Relaxed surfaces of Ta2O5 (Pbam)

Miller indices refer to the conventional cell with roughly a = 6.2 Å, b = 7.3 Å, c = 3.8 Å. A slab's termination, or an adsorbate's site, needn't be the most stable one. Unless it was free, the lattice is the bulk crystal's, which may come from another functional.

A (001) slab (60 O and 24 Ta atoms), relaxed in r2SCAN:
84
Lattice="7.3276 0 0 0 12.4209 0 0 0 26.265" pbc="T T F"
O 2.666 1.137 7.182
O 6.567 1.956 7.199
O 2.899 7.347 7.198
O 6.323 8.192 7.183
O 4.864 0.328 8.937
Ta 2.958 1.327 8.854
Ta 6.282 1.774 8.875
Ta 2.615 7.538 8.873
Ta 6.619 7.989 8.853
O 1.197 8.985 8.923
O 4.363 2.788 8.995
O 0.695 6.524 8.995
O 5.278 6.49 9.049
O 1.618 2.825 9.07
O 6.559 3.99 9.09
O 2.892 5.323 9.104
O 6.348 10.192 9.084
O 2.687 11.544 9.068
O 0.253 0.256 9.187
O 3.912 9.057 9.189
Ta 1.074 4.565 9.502
Ta 4.742 4.75 9.487
Ta 4.528 10.818 9.498
Ta 0.869 10.915 9.485
O 6.321 8.102 11.045
O 2.676 1.202 11.051
O 6.364 1.919 11.079
O 2.673 7.404 11.079
O 0.989 10.705 11.243
O 1.067 4.508 11.278
O 4.762 4.812 11.262
O 4.625 11.025 11.258
Ta 2.804 1.404 12.842
Ta 6.463 7.918 12.838
Ta 6.464 1.704 12.867
Ta 2.795 7.603 12.866
O 4.728 0.654 13.025
O 1.07 2.44 13.044
O 4.711 6.879 13.016
O 1.042 8.658 13.002
O 7.322 -0.001 13.11
O 3.677 3.102 13.08
O 7.322 6.21 13.11
O 3.639 9.318 13.14
O 6.273 3.762 13.218
O 2.605 5.541 13.204
O 6.246 9.98 13.176
O 2.587 11.765 13.195
Ta 0.852 4.502 13.382
Ta 4.52 4.817 13.353
Ta 0.852 10.716 13.353
Ta 4.512 11.016 13.378
O 6.249 7.911 14.942
O 2.691 1.395 14.961
O 6.327 1.715 14.977
O 2.554 7.608 14.958
O 4.643 5.016 15.141
O 0.952 10.501 15.141
O 0.994 4.318 15.175
O 4.64 11.217 15.169
Ta 6.446 1.504 16.735
Ta 2.788 1.602 16.722
Ta 2.574 7.67 16.733
Ta 6.242 7.854 16.718
O 3.404 3.362 17.031
O 7.063 12.164 17.033
O 0.968 2.227 17.136
O 4.424 7.096 17.116
O 0.757 8.429 17.13
O 4.629 0.876 17.152
O 2.038 5.93 17.17
O 6.62 5.895 17.224
O 2.953 9.631 17.225
O 5.697 9.595 17.15
O 6.118 3.435 17.296
Ta 4.701 4.882 17.347
Ta 1.034 10.646 17.345
O 2.452 12.092 17.283
Ta 0.697 4.431 17.367
Ta 4.358 11.093 17.365
O 0.993 4.228 19.037
O 4.417 5.072 19.022
O 0.748 10.463 19.021
O 4.65 11.283 19.038

A (121) slab (100 O and 40 Ta atoms), relaxed in r2SCAN with the first 46 atoms held:
140
Lattice="10.3254 0 0 4.691 13.7724 0 0 0 27.0799" pbc="T T F"
O 8.309 5.278 11.916
O 10.655 12.164 11.916
O 2.732 4.926 12.05
O 5.078 11.812 12.05
O 5.299 3.503 12.063
O 7.644 10.389 12.063
O 6.337 1.037 12.299
O 3.115 2.065 12.328
O 8.683 7.924 12.299
O 5.461 8.951 12.328
O 10.218 3.093 12.356
O 12.564 9.979 12.356
O 0.931 0.627 12.593
O 5.844 6.09 12.606
O 3.277 7.513 12.593
O 8.189 12.976 12.606
O 10.592 5.738 12.739
O 12.937 12.624 12.739
Ta 9.231 4.326 13.449
Ta 11.577 11.212 13.449
O 7.583 3.344 13.54
Ta 2.135 6.026 13.507
O 9.928 10.23 13.54
Ta 4.481 12.912 13.507
Ta 2.705 0.662 13.573
Ta 5.935 2.362 13.631
Ta 5.051 7.548 13.573
Ta 8.28 9.248 13.631
O 4.574 0.95 14.341
O 6.92 7.836 14.341
O 9.322 0.597 14.474
O 3.909 6.061 14.487
O 11.668 7.484 14.474
O 6.255 12.947 14.487
O 4.948 3.595 14.724
O 7.293 10.481 14.724
O 1.725 4.623 14.752
O 8.829 5.65 14.781
O 4.071 11.509 14.752
O 11.174 12.536 14.781
O 2.108 1.761 15.03
O 9.867 3.184 15.017
O 4.454 8.648 15.03
O 12.212 10.071 15.017
O 6.856 1.409 15.164
O 9.202 8.296 15.164
O 10.229 10.495 7.003
O 13.307 10.914 7.132
O 7.999 8.522 7.376
O 9.427 3.994 7.57
O 3.288 0.55 7.725
O 6.144 2.308 7.726
O 7.676 11.603 7.672
O 5.337 6.812 7.849
Ta 8.867 10.193 8.001
O 8.592 1.154 8.086
O 2.33 5.005 8.07
Ta 8.039 2.76 8.366
O 5.089 12.231 8.499
Ta 4.901 1.152 8.618
Ta 3.86 6 8.716
Ta 7.007 7.66 8.73
Ta 6.833 13.013 8.742
Ta 10.937 4.187 8.781
Ta 13.708 11.234 8.772
O 12.226 9.857 9.493
O 9.727 2.85 9.648
O 8.717 7.366 9.631
O 6.57 9.168 9.611
O 6.288 0.533 9.737
O 4.131 2.382 9.678
O 3.207 7.337 9.707
O 10.477 5.537 9.824
O 9.366 10.543 9.846
O 12.685 12.46 9.785
O 8.704 13.259 9.816
O 1.34 0.642 9.859
O 7.213 3.527 10.02
O 4.505 4.858 10.025
O 6.567 6.244 9.996
O 1.722 3.25 10.174
O 4.225 9.929 10.156
O 6.935 11.77 10.266
Ta 12.809 8.846 10.864
Ta 10.608 1.747 11.01
Ta 3.451 3.469 11.147
O 11.199 7.855 11.124
Ta 5.838 10.358 11.135
Ta 8.802 11.875 11.131
O 8.981 0.842 11.159
Ta 6.526 4.88 11.219
Ta 9.659 6.802 11.192
Ta 12.034 13.596 11.162
Ta 8.71 1.698 15.949
Ta 1.348 3.216 15.945
Ta 7.852 6.772 15.888
Ta 10.985 8.694 15.861
Ta 3.735 10.105 15.933
O 8.53 12.731 15.921
Ta 10.169 13.75 15.917
O 6.313 5.719 15.956
Ta 6.904 11.827 16.07
Ta 4.702 4.728 16.216
O 10.577 1.804 16.814
O 2.961 3.645 16.923
O 5.464 10.324 16.906
O 10.945 7.33 17.084
O 13.006 8.716 17.055
O 10.298 10.047 17.06
O 8.146 3.03 17.234
O 5.846 12.932 17.22
O 8.807 0.315 17.264
O 4.826 1.114 17.294
O 7.034 8.037 17.256
O 11.224 13.04 17.343
O 3.979 6.236 17.373
O 8.794 6.207 17.449
O 7.785 10.724 17.432
O 13.38 11.191 17.402
O 10.941 4.406 17.469
O 5.285 3.717 17.587
Ta 0.353 0.561 18.337
Ta 3.803 2.339 18.308
Ta 10.504 5.914 18.35
Ta 6.574 9.387 18.298
Ta 3.326 7.574 18.364
Ta 12.611 12.422 18.462
O 2.097 1.343 18.58
Ta 9.473 10.813 18.714
O 4.856 8.568 19.01
O 8.919 12.42 18.994
Ta 8.645 3.381 19.079
O 12.175 6.762 19.231
O 9.836 1.971 19.408
O 11.368 11.266 19.354
O 14.223 13.024 19.355
O 8.085 9.58 19.51
O 9.513 5.052 19.704
O 4.205 2.66 19.947
O 7.282 3.079 20.077

A (011) slab (40 O and 16 Ta atoms), relaxed in r2SCAN:
56
Lattice="6.2105 0 0 0 8.2489 0 0 0 27.7321" pbc="T T F"
O 2.775 7.384 7.177
O 6.204 7.504 7.497
O 4.869 1.361 7.786
Ta 4.367 7.559 8.135
O 1.567 4.383 8.158
Ta 1.483 8.131 8.487
O 0.9 1.682 9.011
O 4.412 6.091 9.237
O 3.295 0.437 9.311
Ta 4.941 1.962 9.504
Ta 1.53 3.507 9.645
O 3.489 3.154 9.84
O 1.24 7.132 9.948
O 5.792 3.736 10.073
O 5.271 0.657 10.789
O 2.229 4.913 10.88
Ta 4.282 4.922 10.988
O 1.417 2.505 11.741
O 5.807 6.037 11.701
O 3.483 6.809 11.751
Ta 1.467 6.458 11.87
O 4.338 3.915 12.489
Ta 4.824 8.09 12.544
O 0.853 8.103 12.581
O 3.287 0.86 13.039
Ta 1.464 1.663 13.309
O 5.636 1.562 13.398
O 1.802 5.648 13.551
O 4.907 7.145 14.181
O 2.531 2.982 14.334
Ta 4.569 2.882 14.423
O 0.182 3.684 14.694
O 1.232 0.629 15.243
Ta 1.719 4.703 15.188
O 3.958 4.69 15.151
Ta 4.572 6.336 15.862
O 4.522 2.039 15.991
O 0.378 5.984 15.981
O 2.702 6.756 16.031
Ta 1.176 7.871 16.745
O 2.166 3.887 16.943
O 5.334 7.88 16.852
O 2.687 0.808 17.659
O 4.345 5.661 17.784
O 0.383 1.39 17.892
Ta 4.635 1.037 18.087
Ta 1.836 2.582 18.228
O 0.19 4.107 18.421
O 1.306 6.702 18.495
O 4.005 2.863 18.721
Ta 4.588 4.662 19.245
O 4.672 0.161 19.574
Ta 1.262 5.234 19.597
O 1.764 3.183 19.946
O 3.099 5.289 20.235
O 5.88 5.409 20.555

A (011) slab (60 O and 24 Ta atoms), relaxed in r2SCAN:
84
Lattice="6.2105 0 0 0 8.2489 0 0 0 34.4625" pbc="T T F"
O 2.782 7.368 7.136
O 6.207 7.468 7.463
O 4.879 1.319 7.759
O 1.556 4.378 8.131
Ta 4.369 7.544 8.092
Ta 1.482 8.119 8.451
O 0.9 1.669 8.974
O 4.411 6.065 9.208
O 3.301 0.412 9.276
Ta 4.942 1.937 9.481
Ta 1.534 3.495 9.617
O 3.494 3.145 9.796
O 1.236 7.148 9.922
O 5.791 3.713 10.041
O 5.245 0.668 10.792
O 2.245 4.918 10.836
Ta 4.305 4.925 10.92
O 5.867 5.927 11.646
O 1.415 2.491 11.668
O 3.539 6.783 11.725
Ta 1.487 6.434 11.855
O 4.291 3.898 12.459
O 0.784 8.101 12.523
Ta 4.822 8.087 12.571
O 3.258 0.818 13.007
Ta 1.461 1.608 13.227
O 5.61 1.653 13.409
O 1.799 5.734 13.542
O 2.437 3.044 14.231
O 4.997 7.1 14.154
Ta 4.519 3.05 14.324
O 0.001 3.902 14.73
O 3.794 4.852 15.147
O 1.302 0.767 15.167
Ta 1.702 4.668 15.168
O 4.36 2.051 15.866
O 0.681 6.251 15.901
Ta 4.797 6.382 15.957
O 3.117 7.158 16.377
Ta 1.385 8.004 16.683
O 5.533 8.083 16.846
O 1.889 4.032 16.944
O 4.995 5.282 17.519
O 2.428 1.231 17.617
Ta 4.49 1.31 17.779
O 0.011 2.156 18.085
Ta 1.692 2.932 18.506
O 3.786 3.062 18.562
O 1.255 7.262 18.597
O 4.407 0.297 19.296
O 0.689 4.462 19.315
Ta 4.807 4.646 19.295
O 3.106 5.411 19.733
Ta 1.414 6.263 20.138
O 5.542 6.27 20.231
O 1.891 2.214 20.309
O 4.904 3.58 20.92
O 2.505 7.661 21.054
Ta 4.566 7.706 21.236
O 0.152 0.246 21.455
Ta 1.717 1.227 21.892
O 3.89 1.212 21.94
O 1.186 5.416 22.003
Ta 4.593 2.879 22.608
O 0.433 2.531 22.738
O 2.762 3.387 22.817
O 4.521 6.823 22.794
Ta 1.199 4.389 23.543
O 5.35 4.395 23.627
O 2.14 0.397 23.67
O 2.686 5.6 24.422
O 4.342 2.166 24.54
O 0.389 6.168 24.667
Ta 4.639 5.819 24.845
Ta 1.837 7.376 24.981
O 0.195 0.653 25.187
O 1.305 3.249 25.255
O 4.005 7.645 25.488
Ta 4.587 1.195 26.012
O 4.661 4.936 26.331
Ta 1.263 1.77 26.371
O 1.774 7.995 26.704
O 3.102 1.846 27
O 5.887 1.946 27.326
